Relaxed point defects in Cu2MgSnTe4 (I-42m)

Each is one defect in a periodic cell, named by the atoms that it adds and removes. Nearby atoms may have rearranged, and its site needn't be the most stable one. Unless it was free, the lattice is the bulk crystal's, which may come from another functional.

One interstitial Cu atom (Cu13Mg6Sn6Te24, charge -1, atomic moments summing to 1.3 μB), relaxed in r2SCAN+rVV10:
49
Lattice="3.0986 -9.2959 -6.1495 3.0986 9.2959 -6.1495 9.2959 -3.0986 6.1495" pbc="T T T"
Cu 6.204 -3.058 -9.179
Te 4.621 -4.66 -7.949
Te 7.8 -1.555 -7.837
Te 4.651 1.607 -7.826
Sn 6.189 -6.175 -6.186
Mg 3.123 -3.147 -6.191
Mg 9.288 -3.045 -6.069
Sn 6.214 0.007 -6.144
Mg 3.148 3.08 -6.067
Mg 9.279 3.066 -6.102
Te 4.619 -1.571 -4.461
Te 4.648 -7.738 -4.435
Te 7.757 -4.656 -4.416
Te 14.083 -4.516 -4.391
Te 10.853 -1.515 -4.368
Te 7.752 1.542 -4.369
Te 4.636 4.697 -4.405
Cu 6.198 -9.277 -3.071
Cu 3.109 -6.2 -3.068
Cu 9.288 -6.21 -3.069
Cu 6.136 -3.149 -3.144
Cu 12.46 -3.039 -3.082
Cu 6.193 3.13 -3.101
Cu 3.117 -0.062 -3.046
Cu 9.244 6.255 -3.045
Cu 9.29 0.003 -2.948
Te 11.019 -4.776 -1.87
Te 10.861 -10.81 -1.773
Te 4.624 1.566 -1.786
Te 7.742 -7.727 -1.709
Te 4.665 -4.673 -1.701
Te 1.531 -1.572 -1.729
Te 7.688 -1.562 -1.723
Te 7.602 4.785 -1.743
Te 10.901 1.481 -1.627
Sn 9.26 -3.366 -0.06
Mg 6.129 0.01 -0.093
Mg 0.028 0.06 -0.054
Sn 9.304 -9.303 0.003
Sn 3.117 -3.088 0.013
Cu 9.28 -0.104 -0.022
Sn 9.323 3.29 -0.023
Te 7.715 1.519 1.595
Te 10.87 -7.745 1.719
Te 10.831 -1.627 1.651
Te 4.661 -1.485 1.702
Te 7.613 -4.744 1.874
Cu 9.301 -0.005 2.895
Cu 9.315 -6.228 3.056

One interstitial Cu atom (Cu13Mg6Sn6Te24, charge -3), relaxed in r2SCAN+rVV10:
49
Lattice="3.0986 -9.2959 -6.1495 3.0986 9.2959 -6.1495 9.2959 -3.0986 6.1495" pbc="T T T"
Mg 6.296 -0.519 -11.786
Cu 6.184 -3.12 -9.431
Cu 9.33 0.039 -9.117
Te 7.709 -1.619 -7.97
Te 4.626 1.466 -8.04
Te 4.736 -4.666 -7.895
Mg 9.356 -3.145 -6.306
Sn 6.157 -0.047 -6.229
Sn 6.182 -6.229 -6.105
Mg 9.093 3.184 -5.888
Te 4.666 4.687 -4.657
Te 10.832 -1.552 -4.622
Te 13.575 -5.018 -4.528
Te 7.771 -4.557 -4.496
Te 4.651 -7.816 -4.391
Te 4.571 -1.545 -4.437
Te 7.602 1.471 -4.353
Te 10.599 -7.804 -3.879
Cu 12.316 -3.138 -3.262
Cu 9.363 -0.019 -3.17
Cu 3.11 -6.198 -3.124
Cu 6.215 -3.024 -3.082
Cu 3.116 0.151 -3.114
Cu 6.137 3.225 -3.139
Cu 9.876 -9.953 -2.896
Cu 9.012 -6.047 -2.825
Te 11.082 1.551 -2.059
Te 7.801 4.713 -1.882
Te 4.808 -4.779 -1.77
Te 10.796 -4.575 -1.726
Te 7.731 -1.411 -1.69
Te 1.456 -1.307 -1.738
Te 4.716 1.611 -1.687
Te 7.415 -7.528 -1.5
Sn 9.357 -9.325 -0.344
Sn 9.007 2.566 -0.318
Sn 3.227 -3.02 -0.236
Mg 12.453 0.058 -0.247
Mg 12.403 -6.195 -0.106
Sn 9.321 -2.982 -0.009
Mg 6.282 0.161 0.167
Te 10.935 -7.772 1.556
Te 10.93 -1.355 1.615
Te 7.82 -4.616 1.656
Te 4.726 -1.465 1.78
Cu 9.53 -6.084 2.882
Cu 6.382 -3.056 3.084
Cu 9.331 -0.142 3.273
Te 8.312 -2.121 4.622

One interstitial Cu atom (Cu13Mg6Sn6Te24, charge -2, atomic moments summing to 0.7 μB), relaxed in r2SCAN+rVV10:
49
Lattice="3.0986 -9.2959 -6.1495 3.0986 9.2959 -6.1495 9.2959 -3.0986 6.1495" pbc="T T T"
Mg 6.42 -0.391 -11.872
Cu 6.189 -3.148 -9.291
Cu 9.323 0.057 -9.13
Te 4.659 1.528 -7.965
Te 4.637 -4.686 -7.914
Te 7.727 -1.579 -7.931
Mg 9.358 -3.091 -6.258
Sn 6.17 -6.221 -6.165
Sn 6.166 -0.032 -6.192
Mg 9.141 3.142 -5.97
Te 10.884 -1.516 -4.597
Te 4.65 4.674 -4.559
Te 7.746 -4.569 -4.543
Te 4.578 -1.566 -4.455
Te 4.68 -7.742 -4.377
Te 13.773 -4.792 -4.382
Te 7.644 1.49 -4.37
Te 10.586 -7.872 -4.176
Cu 9.369 -0.01 -3.181
Cu 3.076 0.09 -3.163
Cu 3.096 -6.161 -3.113
Cu 6.205 -3.063 -3.115
Cu 12.328 -3.053 -3.142
Cu 6.163 3.18 -3.119
Cu 9.102 -6.096 -3.001
Cu 9.86 -9.949 -2.918
Te 10.962 1.561 -1.921
Te 4.79 -4.76 -1.771
Te 10.811 -4.623 -1.768
Te 7.751 -1.482 -1.768
Te 1.492 -1.4 -1.752
Te 4.651 1.577 -1.759
Te 7.78 4.677 -1.809
Te 7.503 -7.518 -1.587
Sn 9.39 -9.322 -0.338
Sn 3.207 -3.07 -0.161
Mg 12.44 0.059 -0.167
Mg 12.365 -6.213 -0.069
Sn 9.204 2.869 -0.066
Sn 9.28 -3.068 -0.048
Mg 6.159 0.013 -0.003
Te 10.861 -7.77 1.61
Te 10.882 -1.446 1.572
Te 7.773 -4.641 1.666
Te 4.712 -1.484 1.815
Cu 9.417 -6.131 2.961
Cu 6.354 -3.091 3.132
Cu 9.273 -0.137 3.132
Te 8.307 -2.093 4.577

One interstitial Cu atom (Cu13Mg6Sn6Te24, atomic moments summing to 0.7 μB), relaxed in r2SCAN+rVV10:
49
Lattice="3.0986 -9.2959 -6.1495 3.0986 9.2959 -6.1495 9.2959 -3.0986 6.1495" pbc="T T T"
Cu 6.199 -3.095 -9.202
Te 4.643 -4.654 -7.889
Te 7.779 -1.573 -7.873
Te 4.67 1.542 -7.878
Mg 3.1 -3.131 -6.15
Mg 9.304 -3.082 -6.158
Sn 6.222 -0.021 -6.153
Mg 3.218 3.067 -6.162
Mg 3.099 -9.261 -6.15
Sn 6.198 -6.209 -6.148
Mg 9.275 3.076 -6.141
Te 4.642 -7.753 -4.416
Te 7.761 -4.635 -4.445
Te 14.026 -4.573 -4.367
Te 4.631 -1.569 -4.432
Te 10.858 -1.564 -4.435
Te 7.755 1.539 -4.402
Te 4.625 4.677 -4.436
Cu 6.195 -9.301 -3.081
Cu 3.102 -6.199 -3.078
Cu 6.185 -3.122 -3.094
Cu 12.406 -3.083 -3.076
Cu 9.291 -0.043 -3.081
Cu 6.191 3.122 -3.138
Cu 9.218 -6.146 -2.984
Cu 3.151 -0.052 -2.994
Te 10.868 -10.839 -1.754
Te 4.665 1.578 -1.764
Te 7.651 4.757 -1.832
Te 7.72 -7.759 -1.707
Te 4.658 -4.671 -1.727
Te 10.887 -4.674 -1.743
Te 7.749 -1.597 -1.738
Te 1.532 -1.547 -1.693
Te 10.838 1.461 -1.672
Mg 6.189 -0.007 -0.075
Sn 9.314 -9.299 -0.003
Sn 9.272 -3.201 -0.009
Sn 3.131 -3.092 0.009
Sn 9.268 3.277 -0.009
Cu 9.806 0.549 0.572
Te 10.847 -7.744 1.745
Te 10.88 -1.6 1.687
Te 4.673 -1.488 1.695
Te 7.653 1.557 1.708
Te 7.702 -4.697 1.772
Cu 6.194 -3.052 3.039
Cu 9.307 0.007 2.999
Cu 9.322 -6.196 3.091

One interstitial Cu atom (Cu33Mg16Sn16Te64, charge +1), relaxed in r2SCAN+rVV10:
129
Lattice="0 -12.3945 -12.2989 -12.3945 0 -12.2989 12.3945 0 -12.2989" pbc="T T T"
Te -1.552 -10.826 -32.465
Mg -3.113 -9.299 -30.73
Te -4.655 -10.855 -29.018
Te 1.554 -10.854 -29.038
Te -1.559 -7.749 -29.013
Cu 3.094 -12.393 -27.677
Cu -0.003 -9.315 -27.702
Cu -3.121 -6.218 -27.664
Te -1.532 -10.878 -26.356
Te 1.583 -7.786 -26.374
Te -7.756 -10.866 -26.328
Te 4.651 -10.849 -26.343
Te -4.671 -7.764 -26.321
Te -1.578 -4.681 -26.261
Mg 6.19 -12.376 -24.603
Sn -3.119 -9.368 -24.644
Sn 3.115 -9.309 -24.598
Mg 0.147 -6.238 -24.61
Mg 6.198 -6.2 -24.594
Cu -2.575 -5.642 -24.009
Te -4.659 -10.863 -22.868
Te 1.533 -10.853 -22.885
Te -10.847 -10.841 -22.864
Te 7.742 -10.846 -22.88
Te -7.754 -7.755 -22.873
Te -1.518 -7.8 -22.921
Te 4.649 -7.747 -22.869
Te -4.741 -4.578 -22.894
Te 1.564 -4.636 -22.867
Te -1.53 -1.52 -22.84
Cu -3.103 -6.172 -21.6
Cu 9.299 -12.368 -21.522
Cu -6.191 -9.295 -21.533
Cu 6.198 -9.301 -21.525
Cu 3.111 -6.188 -21.529
Cu 9.291 -6.205 -21.529
Cu 0.005 -3.1 -21.52
Cu 6.193 -3.103 -21.526
Cu 0.057 -9.341 -21.435
Te -1.566 -10.865 -20.167
Te -7.744 -10.841 -20.186
Te 4.636 -10.844 -20.184
Te -10.846 -7.753 -20.175
Te 7.753 -7.761 -20.18
Te -4.625 -7.734 -20.22
Te 1.569 -7.734 -20.17
Te -7.777 -4.657 -20.164
Te -1.557 -4.648 -20.193
Te 4.65 -4.646 -20.171
Te 1.556 -1.551 -20.183
Te -4.63 -1.525 -20.157
Mg -9.291 -9.296 -18.451
Mg -3.097 -9.28 -18.462
Sn -6.172 -6.19 -18.469
Sn -0.013 -6.202 -18.453
Sn 6.197 -6.215 -18.455
Sn 12.382 -6.207 -18.456
Sn -0.003 -0.007 -18.46
Mg 3.095 -9.309 -18.44
Mg -9.317 -3.104 -18.424
Mg -3.098 -3.106 -18.445
Mg 3.091 -3.107 -18.448
Mg 9.291 -3.113 -18.446
Te -7.727 -7.744 -16.751
Te -4.653 -10.821 -16.744
Te 1.544 -10.849 -16.718
Te -1.559 -7.751 -16.724
Te 4.638 -7.755 -16.722
Te -10.866 -4.662 -16.708
Te 7.744 -4.657 -16.721
Te -4.643 -4.644 -16.724
Te 1.534 -4.647 -16.731
Te -7.76 -1.559 -16.716
Te -1.55 -1.561 -16.732
Te 4.634 -1.538 -16.739
Cu -3.109 -12.375 -15.403
Cu -6.201 -9.29 -15.381
Cu -0.004 -9.298 -15.379
Cu 6.175 -9.316 -15.387
Cu -9.278 -6.201 -15.4
Cu -3.1 -6.194 -15.377
Cu 3.082 -6.206 -15.389
Cu -12.374 -3.085 -15.375
Cu -6.193 -3.099 -15.378
Cu -0.008 -3.101 -15.376
Cu 6.173 -3.103 -15.413
Cu -3.102 -0.02 -15.387
Te 4.636 -4.652 -14.051
Te 7.701 -1.518 -14.089
Te -1.554 -10.852 -14.034
Te -4.654 -7.742 -14.031
Te 1.538 -7.747 -14.03
Te -7.739 -4.659 -14.038
Te -1.546 -4.654 -14.029
Te -4.651 -1.551 -14.026
Te 1.548 -1.551 -14.035
Te -10.866 -1.548 -14.002
Mg -0.002 -12.366 -12.288
Sn -3.099 -9.292 -12.308
Sn 3.091 -9.303 -12.311
Mg -0.006 -6.201 -12.295
Mg 6.146 -6.216 -12.319
Sn -9.275 -3.098 -12.308
Sn -3.101 -3.109 -12.304
Sn 3.093 -3.108 -12.308
Sn 9.264 -2.961 -12.297
Mg -6.206 -0.013 -12.298
Mg -0.004 -0.026 -12.299
Te -1.552 -7.748 -10.574
Te -4.653 -4.651 -10.572
Te 1.545 -4.651 -10.576
Te -1.551 -1.559 -10.574
Te -7.744 -1.549 -10.567
Te 4.644 -1.534 -10.586
Cu -0.007 -9.293 -9.226
Cu 3.086 -6.205 -9.237
Cu -0.003 -3.108 -9.225
Cu -9.294 -0.001 -9.23
Cu -3.106 -0.017 -9.234
Cu 3.085 -0.003 -9.226
Cu 6.12 -3.019 -9.11
Te -1.559 -4.65 -7.881
Te -4.642 -1.565 -7.881
Te 1.552 -1.567 -7.88
Sn -6.192 0 -6.166
Sn 0.009 -0.019 -6.144
Sn 6.174 0.001 -6.145
Te -1.567 -1.566 -4.416
Cu 3.075 -0.015 -3.076
